Relaxed structures: F-43m ZnSe(111)A on Cmcm La3TaO7(110)

8 cells of ZnSe(111)A on 2 of La3TaO7(110), with [10-1] along [001]; the film is strained by −2.6% and −2.9% in the plane and +1.8% along its normal. The learned potential PET-MAD placed the film on the substrate, for up to three pairs of terminations. DFT then relaxed up to 6 Å on each side of the interface, with the rest of the substrate held and the rest of the film rigid, and the same atoms of each slab alone.

The interface (36 La, 84 O, 56 Se, 12 Ta and 56 Zn atoms), relaxed in r2SCAN+rVV10:
244
Lattice="0 7.7489 0 -13.4709 0 0 0 0 56" pbc="T T F"
La -12.542 7.46 7.462
La -5.806 7.46 7.462
O -7.102 5.897 7.75
O -0.366 5.897 7.75
O -7.123 1.553 7.952
O -0.387 1.553 7.952
La -9.271 2.221 7.995
La -2.535 2.221 7.995
O -10.286 0.122 8.262
O -3.55 0.122 8.262
O -10.578 4.067 8.331
O -3.842 4.067 8.331
La -7.648 5.717 9.935
La -0.913 5.717 9.935
O -12.449 7.399 9.882
O -5.714 7.399 9.882
O -10.97 1.979 10.003
O -4.234 1.979 10.003
O -8.654 3.411 10.055
O -1.919 3.411 10.055
Ta -10.69 3.961 10.225
Ta -3.955 3.961 10.225
Ta -10.513 0.047 10.263
Ta -3.777 0.047 10.263
La -6.746 1.91 10.343
La -0.011 1.91 10.343
O -8.613 0.313 10.532
O -1.878 0.313 10.532
O -12.562 4.203 10.461
O -5.826 4.203 10.461
O -10.191 5.848 10.555
O -3.456 5.848 10.555
O -10.864 0.252 12.181
O -4.128 0.252 12.181
O -10.579 3.675 12.234
O -3.843 3.675 12.234
O -7.368 5.85 12.333
O -0.632 5.85 12.333
O -7.106 1.937 12.68
O -0.371 1.937 12.68
La -11.779 5.812 12.875
La -5.043 5.812 12.875
La -8.416 0 13.331
La -1.681 0 13.331
La -8.416 3.875 13.331
La -1.681 3.875 13.331
La -11.789 1.937 13.787
La -5.054 1.937 13.787
O -9.726 5.812 13.982
O -2.991 5.812 13.982
O -9.511 1.937 14.301
O -2.776 1.937 14.301
O -12.675 4.141 14.516
O -5.939 4.141 14.516
O -12.675 7.482 14.516
O -5.939 7.482 14.516
O -13.321 1.937 16.048
O -6.585 1.937 16.048
O -8.247 4.141 16.072
O -1.511 4.141 16.072
O -8.247 7.482 16.072
O -1.511 7.482 16.072
La -10.105 5.812 16.286
La -3.369 5.812 16.286
Ta -13.048 0 16.453
Ta -6.312 0 16.453
Ta -13.048 3.875 16.453
Ta -6.312 3.875 16.453
La -9.255 1.937 16.619
La -2.52 1.937 16.619
O -11.113 0.267 16.833
O -4.378 0.267 16.833
O -11.113 3.608 16.833
O -4.378 3.608 16.833
O -12.775 5.812 16.857
O -6.039 5.812 16.857
O -13.421 0.267 18.389
O -6.685 0.267 18.389
O -13.421 3.608 18.389
O -6.685 3.608 18.389
O -9.849 5.812 18.604
O -3.113 5.812 18.604
O -9.633 1.937 18.923
O -2.898 1.937 18.923
La -7.571 5.812 19.118
La -0.835 5.812 19.118
La -10.944 0 19.574
La -4.208 0 19.574
La -10.944 3.875 19.574
La -4.208 3.875 19.574
La -7.581 1.937 20.03
La -0.846 1.937 20.03
O -12.344 5.778 20.305
O -5.523 5.822 20.344
O -12.034 1.984 20.569
O -5.233 1.959 20.599
O -8.637 7.528 20.561
O -1.866 4.095 20.693
O -8.481 4.197 20.707
O -2.021 7.516 20.767
O -10.78 7.463 22.117
O -9.129 2.008 22.211
O -10.779 4.159 22.27
O -2.435 1.931 22.408
Ta -8.807 0.027 22.535
O -0.11 0.344 22.648
O -6.901 0.355 22.565
Ta -8.892 3.916 22.596
Ta -2.08 3.866 22.62
O -4 4.236 22.557
La -5.908 5.848 22.632
La -12.505 5.859 22.608
Ta -1.978 7.748 22.733
O -3.983 7.33 22.872
La -11.667 1.84 22.963
La -4.987 1.854 22.97
O -6.93 3.569 23.014
O -0.136 3.559 22.971
O -1.621 5.805 22.981
O -8.469 5.887 23.003
O -9.434 0.316 24.331
O -2.307 3.794 24.609
O -9.182 3.896 24.562
O -2.123 0.053 24.754
La -3.365 5.775 25.038
O -5.668 5.497 25.117
O -12.07 5.668 25.098
O -5.564 1.898 25.177
O -12.323 1.961 25.192
La -9.794 6.103 25.315
La -7.016 3.525 25.41
La -0.142 3.723 25.428
Zn -1.799 0.275 26.632
Zn -12.388 6.132 27.042
Zn -12.109 1.646 27.07
Zn -5.306 1.725 27.087
Zn -5.635 5.728 27.171
Se -1.162 5.795 27.604
Se -4.255 3.804 27.707
Se -7.732 1.532 27.793
Se -0.967 2.066 27.843
Se -7.912 5.71 27.811
Se -4.18 7.549 27.762
Se -11.238 3.868 27.864
Se -10.803 7.648 27.856
Zn -8.923 3.527 28.004
Zn -4.386 3.771 30.1
Zn -1.058 5.729 30.084
Zn -7.712 1.775 30.212
Zn -1.034 1.808 30.233
Zn -4.322 7.609 30.222
Zn -11.203 3.765 30.304
Zn -7.761 5.684 30.292
Zn -11.129 7.64 30.252
Se -9.983 1.837 31.106
Se -3.284 1.839 31.092
Se -6.609 3.736 31.091
Se -13.441 3.797 31.104
Se -10.011 5.694 31.131
Se -3.248 5.663 31.098
Se -13.379 7.615 31.083
Se -6.585 7.604 31.1
Zn -9.993 1.819 33.534
Zn -3.257 1.819 33.534
Zn -13.361 3.756 33.534
Zn -6.625 3.756 33.534
Zn -9.993 5.694 33.534
Zn -3.257 5.694 33.534
Zn -13.361 7.631 33.534
Zn -6.625 7.631 33.534
Se -12.235 1.819 34.413
Se -5.499 1.819 34.413
Se -8.867 3.757 34.413
Se -2.131 3.757 34.413
Se -12.235 5.694 34.413
Se -5.499 5.694 34.413
Se -8.867 7.631 34.413
Se -2.131 7.631 34.413
Zn -12.238 1.819 36.851
Zn -5.502 1.819 36.851
Zn -8.87 3.756 36.851
Zn -2.135 3.756 36.851
Zn -12.238 5.694 36.851
Zn -5.502 5.694 36.851
Zn -8.87 7.631 36.851
Zn -2.135 7.631 36.851
Se -7.744 1.819 37.73
Se -1.009 1.819 37.73
Se -11.112 3.757 37.73
Se -4.377 3.757 37.73
Se -7.744 5.694 37.73
Se -1.009 5.694 37.73
Se -11.112 7.631 37.73
Se -4.377 7.631 37.73
Zn -7.748 1.819 40.168
Zn -1.012 1.819 40.168
Zn -11.115 3.756 40.168
Zn -4.38 3.756 40.168
Zn -7.748 5.694 40.168
Zn -1.012 5.694 40.168
Zn -11.115 7.631 40.168
Zn -4.38 7.631 40.168
Se -9.989 1.819 41.047
Se -3.254 1.819 41.047
Se -13.357 3.757 41.047
Se -6.622 3.757 41.047
Se -9.989 5.694 41.047
Se -3.254 5.694 41.047
Se -13.357 7.631 41.047
Se -6.622 7.631 41.047
Zn -9.993 1.819 43.485
Zn -3.257 1.819 43.485
Zn -13.361 3.756 43.485
Zn -6.625 3.756 43.485
Zn -9.993 5.694 43.485
Zn -3.257 5.694 43.485
Zn -13.361 7.631 43.485
Zn -6.625 7.631 43.485
Se -12.234 1.818 44.326
Se -5.499 1.821 44.328
Se -2.132 3.756 44.334
Se -12.234 5.695 44.328
Se -5.499 5.692 44.326
Se -8.868 7.631 44.334
Se -8.862 3.759 44.431
Se -2.127 7.633 44.431
Zn -12.157 1.699 46.747
Zn -5.431 1.946 46.746
Zn -5.422 5.574 46.747
Zn -12.167 5.82 46.746
Zn -2.275 3.758 46.758
Zn -9.011 7.633 46.758
Zn -8.818 3.768 46.883
Zn -2.083 7.643 46.883
Se -0.977 1.873 47.748
Se -11.116 3.759 47.706
Se -7.712 5.747 47.748
Se -4.38 7.633 47.706
Se -7.725 1.782 47.756
Se -4.378 3.756 47.844
Se -0.99 5.656 47.756
Se -11.113 7.631 47.844
Zn -13.303 3.77 48.578
Zn -6.568 7.645 48.578

The strained slab of F-43m ZnSe(111)A alone (56 Se and 56 Zn atoms), relaxed in r2SCAN+rVV10:
112
Lattice="0 7.7489 0 -13.4709 0 0 0 0 34.56" pbc="T T F"
Zn -12.345 1.679 6.821
Zn -5.61 1.972 6.824
Zn -8.717 3.762 6.821
Zn -5.609 5.553 6.821
Zn -12.345 5.847 6.824
Zn -1.981 7.636 6.82
Se -7.894 1.599 6.899
Se -1.159 2.049 6.9
Se -4.143 3.761 6.901
Se -1.159 5.473 6.898
Se -7.894 5.923 6.9
Se -10.879 7.636 6.901
Se -11.132 3.763 6.952
Se -4.395 7.637 6.952
Zn -7.768 1.81 9.339
Zn -1.032 1.834 9.339
Zn -4.379 3.76 9.341
Zn -7.767 5.708 9.339
Zn -1.032 5.684 9.339
Zn -11.114 7.635 9.341
Zn -11.128 3.76 9.429
Zn -4.392 7.634 9.429
Se -6.635 3.758 10.238
Se -13.371 7.633 10.238
Se -9.999 1.815 10.272
Se -3.263 1.829 10.272
Se -13.377 3.758 10.272
Se -9.998 5.703 10.272
Se -3.263 5.69 10.272
Se -6.642 7.633 10.272
Zn -10 1.822 12.696
Zn -3.264 1.822 12.696
Zn -13.367 3.759 12.696
Zn -6.632 3.759 12.696
Zn -10 5.696 12.696
Zn -3.264 5.696 12.696
Zn -13.367 7.633 12.696
Zn -6.632 7.633 12.696
Se -12.241 1.822 13.575
Se -5.506 1.822 13.575
Se -8.874 3.759 13.575
Se -2.138 3.759 13.575
Se -12.241 5.696 13.575
Se -5.506 5.696 13.575
Se -8.874 7.634 13.575
Se -2.138 7.634 13.575
Zn -12.245 1.822 16.013
Zn -5.509 1.822 16.013
Zn -8.877 3.759 16.013
Zn -2.142 3.759 16.013
Zn -12.245 5.696 16.013
Zn -5.509 5.696 16.013
Zn -8.877 7.633 16.013
Zn -2.142 7.633 16.013
Se -7.751 1.822 16.892
Se -1.016 1.822 16.892
Se -11.119 3.759 16.892
Se -4.383 3.759 16.892
Se -7.751 5.696 16.892
Se -1.016 5.696 16.892
Se -11.119 7.634 16.892
Se -4.383 7.634 16.892
Zn -7.754 1.822 19.33
Zn -1.019 1.822 19.33
Zn -11.122 3.759 19.33
Zn -4.387 3.759 19.33
Zn -7.754 5.696 19.33
Zn -1.019 5.696 19.33
Zn -11.122 7.633 19.33
Zn -4.387 7.633 19.33
Se -9.996 1.822 20.209
Se -3.261 1.822 20.209
Se -13.364 3.759 20.209
Se -6.629 3.759 20.209
Se -9.996 5.696 20.209
Se -3.261 5.696 20.209
Se -13.364 7.634 20.209
Se -6.629 7.634 20.209
Zn -10 1.822 22.647
Zn -3.264 1.822 22.647
Zn -13.367 3.759 22.647
Zn -6.632 3.759 22.647
Zn -10 5.696 22.647
Zn -3.264 5.696 22.647
Zn -13.367 7.633 22.647
Zn -6.632 7.633 22.647
Se -12.241 1.821 23.488
Se -5.506 1.823 23.49
Se -2.139 3.759 23.496
Se -12.241 5.698 23.49
Se -5.506 5.695 23.488
Se -8.874 7.633 23.496
Se -8.869 3.761 23.593
Se -2.134 7.636 23.593
Zn -12.164 1.702 25.909
Zn -5.438 1.948 25.908
Zn -2.282 3.761 25.92
Zn -5.429 5.576 25.909
Zn -12.174 5.823 25.908
Zn -9.018 7.635 25.92
Zn -8.825 3.771 26.045
Zn -2.089 7.645 26.045
Se -7.732 1.784 26.918
Se -0.983 1.875 26.91
Se -11.123 3.761 26.868
Se -7.719 5.75 26.91
Se -0.997 5.659 26.918
Se -4.387 7.636 26.868
Se -4.385 3.759 27.006
Se -11.12 7.633 27.006
Zn -13.31 3.773 27.74
Zn -6.574 7.647 27.74

The interface (36 La, 84 O, 56 Se, 12 Ta and 56 Zn atoms), relaxed in r2SCAN+rVV10:
244
Lattice="0 7.7489 0 -13.4709 0 0 0 0 57.6" pbc="T T F"
O -11.168 1.428 7.252
O -4.432 1.428 7.252
La -12.294 0.002 8.26
La -5.559 0.002 8.26
La -9.464 2.03 8.512
La -2.728 2.03 8.512
O -7.25 1.352 8.893
O -0.514 1.352 8.893
O -10.121 7.594 9.295
O -3.386 7.594 9.295
O -9.819 4.165 9.404
O -3.084 4.165 9.404
O -10.868 1.977 10.726
O -4.133 1.977 10.726
O -12.438 7.422 10.757
O -5.702 7.422 10.757
O -12.45 4.251 10.921
O -5.714 4.251 10.921
La -7.663 5.769 10.946
La -0.927 5.769 10.946
Ta -10.497 0.011 11.202
Ta -3.762 0.011 11.202
La -6.824 1.972 11.211
La -0.088 1.972 11.211
Ta -10.549 3.9 11.152
Ta -3.813 3.9 11.152
O -8.585 0.261 11.598
O -1.85 0.261 11.598
O -10.226 5.852 11.597
O -3.49 5.852 11.597
O -8.544 3.628 11.66
O -1.809 3.628 11.66
O -10.893 0.291 13.103
O -4.158 0.291 13.103
O -10.804 3.633 13.126
O -4.069 3.633 13.126
O -7.34 5.842 13.152
O -0.605 5.842 13.152
O -7.106 1.937 13.566
O -0.371 1.937 13.566
La -11.779 5.812 13.761
La -5.043 5.812 13.761
La -8.416 0 14.217
La -1.681 0 14.217
La -8.416 3.875 14.217
La -1.681 3.875 14.217
La -11.789 1.937 14.673
La -5.054 1.937 14.673
O -9.726 5.812 14.868
O -2.991 5.812 14.868
O -9.511 1.937 15.187
O -2.776 1.937 15.187
O -12.675 4.141 15.403
O -5.939 4.141 15.403
O -12.675 7.482 15.403
O -5.939 7.482 15.403
O -13.321 1.937 16.934
O -6.585 1.937 16.934
O -8.247 4.141 16.958
O -1.511 4.141 16.958
O -8.247 7.482 16.958
O -1.511 7.482 16.958
La -10.105 5.812 17.172
La -3.369 5.812 17.172
Ta -13.048 0 17.339
Ta -6.312 0 17.339
Ta -13.048 3.875 17.339
Ta -6.312 3.875 17.339
La -9.255 1.937 17.505
La -2.52 1.937 17.505
O -11.113 0.267 17.72
O -4.378 0.267 17.72
O -11.113 3.608 17.72
O -4.378 3.608 17.72
O -12.775 5.812 17.744
O -6.039 5.812 17.744
O -13.421 0.267 19.275
O -6.685 0.267 19.275
O -13.421 3.608 19.275
O -6.685 3.608 19.275
O -9.849 5.812 19.49
O -3.113 5.812 19.49
O -9.633 1.937 19.809
O -2.898 1.937 19.809
La -7.571 5.812 20.004
La -0.835 5.812 20.004
La -10.944 0 20.46
La -4.208 0 20.46
La -10.944 3.875 20.46
La -4.208 3.875 20.46
La -7.581 1.937 20.917
La -0.846 1.937 20.917
O -12.297 5.763 21.174
O -5.563 5.766 21.164
O -12.014 1.977 21.543
O -5.29 1.978 21.549
O -8.586 7.513 21.548
O -1.868 7.516 21.514
O -8.436 4.192 21.645
O -1.712 4.187 21.626
O -10.83 7.475 22.987
O -4.097 7.477 22.974
O -9.132 1.985 23.114
O -2.401 1.984 23.103
O -10.779 4.124 23.16
O -4.048 4.126 23.156
Ta -8.822 0.011 23.507
Ta -2.082 0 23.479
Ta -8.884 3.877 23.519
Ta -2.15 3.879 23.506
La -12.58 5.818 23.465
La -5.842 5.833 23.458
O -6.93 0.366 23.72
O -0.187 0.362 23.652
La -11.706 1.824 23.78
La -4.949 1.825 23.797
O -1.745 5.864 23.944
O -0.198 3.536 24.003
O -6.928 3.558 24.024
O -8.505 5.867 23.98
O -9.656 0.309 25.226
O -2.887 0.293 25.196
O -2.481 3.838 25.45
O -9.219 3.813 25.468
O -12.142 5.282 25.825
O -5.422 5.394 25.819
La -9.995 5.982 26.149
La -3.235 6.005 26.173
La -7.04 3.928 26.396
La -0.331 3.864 26.404
Se -13.05 1.004 27.415
Se -5.174 1.744 27.475
O -1.496 5.417 27.585
O -8.255 5.475 27.585
Zn -11.884 0.083 29.306
Zn -1.044 1.521 29.336
Zn -4.721 3.358 29.294
Zn -4.819 0.189 29.353
Zn -1.567 5.607 29.419
Zn -8.148 5.676 29.409
Zn -8.134 1.807 30.082
Zn -11.54 3.911 30.091
Se -3.904 5.649 30.069
Se -10.431 5.95 30.25
Se -10.469 1.823 30.362
Se -3.335 1.756 30.439
Se -0.371 3.655 30.372
Se -6.954 3.782 30.395
Se -6.994 7.559 30.41
Se -0.377 7.338 30.589
Zn -3.695 5.672 32.63
Zn -10.425 1.787 32.831
Zn -3.654 1.794 32.818
Zn -7.039 3.744 32.829
Zn -0.335 3.731 32.812
Zn -10.429 5.701 32.766
Zn -7.04 7.596 32.834
Zn -0.326 7.61 32.924
Se -12.661 1.796 33.695
Se -5.925 1.796 33.695
Se -9.293 3.733 33.695
Se -2.557 3.733 33.695
Se -12.661 5.67 33.695
Se -5.925 5.67 33.695
Se -9.293 7.608 33.695
Se -2.557 7.608 33.695
Zn -12.664 1.795 36.133
Zn -5.928 1.795 36.133
Zn -9.296 3.733 36.133
Zn -2.561 3.733 36.133
Zn -12.664 5.67 36.133
Zn -5.928 5.67 36.133
Zn -9.296 7.607 36.133
Zn -2.561 7.607 36.133
Se -8.17 1.796 37.012
Se -1.435 1.796 37.012
Se -11.538 3.733 37.012
Se -4.803 3.733 37.012
Se -8.17 5.67 37.012
Se -1.435 5.67 37.012
Se -11.538 7.608 37.012
Se -4.803 7.608 37.012
Zn -8.174 1.795 39.45
Zn -1.438 1.795 39.45
Zn -11.541 3.733 39.45
Zn -4.806 3.733 39.45
Zn -8.174 5.67 39.45
Zn -1.438 5.67 39.45
Zn -11.541 7.607 39.45
Zn -4.806 7.607 39.45
Se -10.415 1.796 40.329
Se -3.68 1.796 40.329
Se -7.048 3.733 40.329
Se -0.312 3.733 40.329
Se -10.415 5.67 40.329
Se -3.68 5.67 40.329
Se -7.048 7.608 40.329
Se -0.312 7.608 40.329
Zn -10.419 1.795 42.767
Zn -3.683 1.795 42.767
Zn -7.051 3.733 42.767
Zn -0.316 3.733 42.767
Zn -10.419 5.67 42.767
Zn -3.683 5.67 42.767
Zn -7.051 7.607 42.767
Zn -0.316 7.607 42.767
Se -12.661 1.796 43.646
Se -5.925 1.796 43.646
Se -9.293 3.733 43.646
Se -2.557 3.733 43.646
Se -12.661 5.67 43.646
Se -5.925 5.67 43.646
Se -9.293 7.608 43.646
Se -2.557 7.608 43.646
Zn -12.659 1.801 46.081
Zn -5.942 1.802 46.078
Zn -9.282 3.723 46.079
Zn -2.544 3.756 46.079
Zn -12.677 5.676 46.078
Zn -5.923 5.675 46.081
Zn -9.28 7.63 46.079
Zn -2.547 7.597 46.079
Se -8.164 1.803 46.945
Se -1.429 5.677 46.945
Se -1.448 1.802 46.97
Se -4.787 3.723 46.969
Se -11.524 3.755 46.97
Se -8.183 5.676 46.97
Se -11.522 7.597 46.969
Se -4.788 7.629 46.97
Zn -11.751 0.251 49.343
Zn -0.98 1.807 49.342
Zn -11.752 3.358 49.346
Zn -5.016 4.125 49.343
Zn -7.715 5.681 49.342
Zn -5.016 7.233 49.346
Zn -8.162 1.809 49.382
Zn -1.426 5.684 49.382
Se -10.354 1.805 50.42
Se -7.061 3.7 50.424
Se -0.326 3.79 50.419
Se -3.618 5.679 50.42
Se -0.325 7.575 50.424
Se -7.061 7.664 50.419

The strained slab of F-43m ZnSe(111)A alone (56 Se and 56 Zn atoms), relaxed in r2SCAN+rVV10:
112
Lattice="0 7.7489 0 -13.4709 0 0 0 0 35.84" pbc="T T F"
Se -12.736 1.861 6.565
Se -5.998 1.862 6.564
Zn -11.7 0.263 8.188
Zn -4.964 0.263 8.187
Zn -7.832 1.861 8.24
Zn -1.099 1.86 8.241
Zn -11.701 3.461 8.187
Zn -4.964 3.462 8.188
Se -10.706 5.735 8.907
Zn -8.389 5.734 8.937
Se -3.971 5.734 8.906
Zn -1.654 5.734 8.936
Se -10.173 1.861 9.186
Se -3.439 1.861 9.188
Se -7.076 3.852 9.374
Se -0.343 3.851 9.375
Se -7.077 7.617 9.373
Se -0.342 7.617 9.374
Zn -10.492 5.733 11.534
Zn -3.757 5.733 11.534
Zn -10.428 1.859 11.62
Zn -3.692 1.859 11.621
Zn -7.094 3.796 11.762
Zn -0.359 3.796 11.762
Zn -7.094 7.671 11.761
Zn -0.359 7.672 11.761
Se -12.701 1.859 12.547
Se -5.965 1.859 12.547
Se -9.333 3.796 12.547
Se -2.598 3.796 12.547
Se -12.701 5.733 12.547
Se -5.965 5.733 12.547
Se -9.333 7.67 12.547
Se -2.598 7.67 12.547
Zn -12.704 1.858 14.985
Zn -5.969 1.858 14.985
Zn -9.336 3.795 14.985
Zn -2.601 3.795 14.985
Zn -12.704 5.733 14.985
Zn -5.969 5.733 14.985
Zn -9.336 7.67 14.985
Zn -2.601 7.67 14.985
Se -8.21 1.859 15.864
Se -1.475 1.859 15.864
Se -11.578 3.796 15.864
Se -4.843 3.796 15.864
Se -8.21 5.733 15.864
Se -1.475 5.733 15.864
Se -11.578 7.67 15.864
Se -4.843 7.67 15.864
Zn -8.214 1.858 18.302
Zn -1.478 1.858 18.302
Zn -11.581 3.795 18.302
Zn -4.846 3.795 18.302
Zn -8.214 5.733 18.302
Zn -1.478 5.733 18.302
Zn -11.581 7.67 18.302
Zn -4.846 7.67 18.302
Se -10.456 1.859 19.181
Se -3.72 1.859 19.181
Se -7.088 3.796 19.181
Se -0.352 3.796 19.181
Se -10.456 5.733 19.181
Se -3.72 5.733 19.181
Se -7.088 7.67 19.181
Se -0.352 7.67 19.181
Zn -10.459 1.858 21.619
Zn -3.723 1.858 21.619
Zn -7.091 3.795 21.619
Zn -0.356 3.795 21.619
Zn -10.459 5.733 21.619
Zn -3.723 5.733 21.619
Zn -7.091 7.67 21.619
Zn -0.356 7.67 21.619
Se -12.701 1.859 22.498
Se -5.965 1.859 22.498
Se -9.333 3.796 22.498
Se -2.598 3.796 22.498
Se -12.701 5.733 22.498
Se -5.965 5.733 22.498
Se -9.333 7.67 22.498
Se -2.598 7.67 22.498
Zn -12.699 1.864 24.933
Zn -5.982 1.865 24.93
Zn -9.322 3.785 24.931
Zn -2.584 3.819 24.931
Zn -12.718 5.739 24.93
Zn -5.963 5.738 24.933
Zn -9.32 7.693 24.931
Zn -2.587 7.66 24.931
Se -8.204 1.866 25.797
Se -1.488 1.865 25.822
Se -11.564 3.817 25.822
Se -4.827 3.786 25.821
Se -8.223 5.739 25.822
Se -1.469 5.74 25.797
Se -11.562 7.66 25.821
Se -4.829 7.692 25.822
Zn -11.791 0.313 28.195
Zn -8.202 1.872 28.234
Zn -1.02 1.87 28.195
Zn -11.792 3.421 28.198
Zn -5.056 4.188 28.195
Zn -7.755 5.744 28.195
Zn -1.466 5.746 28.234
Zn -5.056 7.296 28.198
Se -10.394 1.867 29.272
Se -7.101 3.763 29.276
Se -0.366 3.853 29.271
Se -3.659 5.742 29.272
Se -0.365 7.638 29.276
Se -7.101 7.727 29.271

The interface (36 La, 84 O, 56 Se, 12 Ta and 56 Zn atoms), relaxed in r2SCAN+rVV10:
244
Lattice="0 7.7489 0 -13.4709 0 0 0 0 57.6" pbc="T T F"
O -11.256 6.614 6.846
O -4.521 6.614 6.846
La -9.476 5.746 7.774
La -2.741 5.746 7.774
La -12.337 7.738 8.259
La -5.601 7.738 8.259
O -7.397 6.452 8.485
O -0.661 6.452 8.485
O -10.229 7.333 9.303
O -3.493 7.333 9.303
O -9.849 4.261 9.4
O -3.114 4.261 9.4
O -11 1.951 10.8
O -4.265 1.951 10.8
O -12.527 7.537 10.772
O -5.792 7.537 10.772
O -12.48 4.189 10.946
O -5.745 4.189 10.946
La -7.606 5.791 10.89
La -0.87 5.791 10.89
Ta -10.531 0.029 11.197
Ta -3.796 0.029 11.197
Ta -10.561 3.84 11.156
Ta -3.826 3.84 11.156
La -6.874 2.006 11.331
La -0.139 2.006 11.331
O -8.619 0.316 11.533
O -1.884 0.316 11.533
O -10.322 5.845 11.624
O -3.586 5.845 11.624
O -8.582 3.607 11.673
O -1.847 3.607 11.673
O -10.881 0.274 13.116
O -4.146 0.274 13.116
O -10.819 3.614 13.131
O -4.083 3.614 13.131
O -7.341 5.863 13.198
O -0.605 5.863 13.198
O -7.106 1.937 13.575
O -0.371 1.937 13.575
La -11.779 5.812 13.77
La -5.043 5.812 13.77
La -8.416 0 14.226
La -1.681 0 14.226
La -8.416 3.875 14.226
La -1.681 3.875 14.226
La -11.789 1.937 14.682
La -5.054 1.937 14.682
O -9.726 5.812 14.877
O -2.991 5.812 14.877
O -9.511 1.937 15.196
O -2.776 1.937 15.196
O -12.675 4.141 15.411
O -5.939 4.141 15.411
O -12.675 7.482 15.411
O -5.939 7.482 15.411
O -13.321 1.937 16.943
O -6.585 1.937 16.943
O -8.247 4.141 16.967
O -1.511 4.141 16.967
O -8.247 7.482 16.967
O -1.511 7.482 16.967
La -10.105 5.812 17.181
La -3.369 5.812 17.181
Ta -13.048 0 17.348
Ta -6.312 0 17.348
Ta -13.048 3.875 17.348
Ta -6.312 3.875 17.348
La -9.255 1.937 17.514
La -2.52 1.937 17.514
O -11.113 0.267 17.729
O -4.378 0.267 17.729
O -11.113 3.608 17.729
O -4.378 3.608 17.729
O -12.775 5.812 17.753
O -6.039 5.812 17.753
O -13.421 0.267 19.284
O -6.685 0.267 19.284
O -13.421 3.608 19.284
O -6.685 3.608 19.284
O -9.849 5.812 19.499
O -3.113 5.812 19.499
O -9.633 1.937 19.818
O -2.898 1.937 19.818
La -7.571 5.812 20.013
La -0.835 5.812 20.013
La -10.944 0 20.469
La -4.208 0 20.469
La -10.944 3.875 20.469
La -4.208 3.875 20.469
La -7.581 1.937 20.925
La -0.846 1.937 20.925
O -12.316 5.78 21.255
O -5.58 5.779 21.255
O -12.016 2.007 21.484
O -5.281 2.007 21.484
O -8.566 7.492 21.543
O -1.829 7.492 21.543
O -8.476 4.155 21.618
O -1.739 4.155 21.618
O -10.781 7.5 22.964
O -4.046 7.5 22.962
O -9.033 1.981 23.071
O -2.297 1.981 23.071
O -3.991 4.17 23.25
O -10.726 4.17 23.25
Ta -8.823 3.886 23.529
Ta -2.088 3.886 23.529
La -12.444 5.897 23.467
La -5.708 5.897 23.467
Ta -8.798 7.694 23.502
Ta -2.063 7.694 23.502
O -6.894 0.335 23.712
O -0.16 0.335 23.713
La -11.72 1.899 23.789
La -4.985 1.899 23.788
O -8.394 5.834 23.93
O -1.659 5.834 23.93
O -6.825 3.681 24.006
O -0.089 3.681 24.007
O -9.623 0.437 25.197
O -2.891 0.437 25.196
O -9.086 3.405 25.464
O -2.351 3.404 25.465
O -11.989 2.471 26.212
O -5.254 2.473 26.211
La -6.983 3.831 26.427
La -0.248 3.828 26.428
La -9.964 1.756 26.91
La -3.231 1.754 26.91
Se -11.916 6.252 27.812
Se -5.183 6.257 27.813
O -8.071 2.611 27.993
O -1.337 2.606 27.993
Zn -11.615 4.633 29.637
Zn -4.881 4.636 29.636
Zn -11.815 0.138 29.664
Zn -5.078 0.142 29.666
Zn -8.337 2.571 29.825
Zn -1.602 2.569 29.825
Se -10.691 2.416 30.422
Se -3.957 2.418 30.422
Zn -8.227 6.366 30.564
Zn -1.492 6.364 30.565
Se -7.147 0.658 30.81
Se -0.411 0.656 30.81
Se -7.065 4.371 30.826
Se -0.33 4.37 30.825
Se -10.51 6.328 30.997
Se -3.775 6.329 30.998
Zn -10.524 2.473 33.047
Zn -3.788 2.473 33.047
Zn -7.123 0.549 33.241
Zn -0.388 0.549 33.241
Zn -7.126 4.406 33.247
Zn -0.39 4.406 33.247
Zn -10.501 6.352 33.365
Zn -3.766 6.352 33.365
Se -9.376 0.539 34.111
Se -2.64 0.539 34.111
Se -12.743 2.477 34.111
Se -6.008 2.477 34.111
Se -9.376 4.414 34.111
Se -2.64 4.414 34.111
Se -12.743 6.351 34.111
Se -6.008 6.351 34.111
Zn -9.379 0.539 36.55
Zn -2.643 0.539 36.55
Zn -12.746 2.476 36.55
Zn -6.011 2.476 36.55
Zn -9.379 4.413 36.55
Zn -2.643 4.413 36.55
Zn -12.746 6.351 36.55
Zn -6.011 6.351 36.55
Se -11.621 0.539 37.428
Se -4.885 0.539 37.428
Se -8.253 2.477 37.428
Se -1.518 2.477 37.428
Se -11.621 4.414 37.428
Se -4.885 4.414 37.428
Se -8.253 6.351 37.428
Se -1.518 6.351 37.428
Zn -11.624 0.539 39.867
Zn -4.888 0.539 39.867
Zn -8.256 2.476 39.867
Zn -1.521 2.476 39.867
Zn -11.624 4.413 39.867
Zn -4.888 4.413 39.867
Zn -8.256 6.351 39.867
Zn -1.521 6.351 39.867
Se -7.13 0.539 40.745
Se -0.395 0.539 40.745
Se -10.498 2.477 40.745
Se -3.763 2.477 40.745
Se -7.13 4.414 40.745
Se -0.395 4.414 40.745
Se -10.498 6.351 40.745
Se -3.763 6.351 40.745
Zn -7.134 0.539 43.184
Zn -0.398 0.539 43.184
Zn -10.501 2.476 43.184
Zn -3.766 2.476 43.184
Zn -7.134 4.413 43.184
Zn -0.398 4.413 43.184
Zn -10.501 6.351 43.184
Zn -3.766 6.351 43.184
Se -9.376 0.539 44.062
Se -2.64 0.539 44.062
Se -12.743 2.477 44.062
Se -6.008 2.477 44.062
Se -9.376 4.414 44.062
Se -2.64 4.414 44.062
Se -12.743 6.351 44.062
Se -6.008 6.351 44.062
Zn -2.629 0.529 46.496
Zn -9.362 0.562 46.495
Zn -12.741 2.482 46.497
Zn -6.025 2.483 46.495
Zn -9.365 4.403 46.496
Zn -2.627 4.437 46.495
Zn -12.76 6.357 46.495
Zn -6.006 6.356 46.497
Se -11.605 0.529 47.386
Se -4.871 0.561 47.387
Se -8.247 2.484 47.361
Se -1.53 2.483 47.387
Se -11.606 4.435 47.387
Se -4.869 4.404 47.386
Se -8.266 6.357 47.387
Se -1.511 6.358 47.361
Zn -5.099 0.165 49.763
Zn -11.834 0.931 49.76
Zn -8.244 2.49 49.799
Zn -1.062 2.488 49.759
Zn -11.834 4.039 49.763
Zn -5.098 4.806 49.76
Zn -7.798 6.362 49.759
Zn -1.509 6.365 49.799
Se -0.408 0.507 50.84
Se -7.144 0.596 50.836
Se -10.437 2.485 50.837
Se -7.143 4.381 50.84
Se -0.408 4.471 50.836
Se -3.701 6.36 50.837
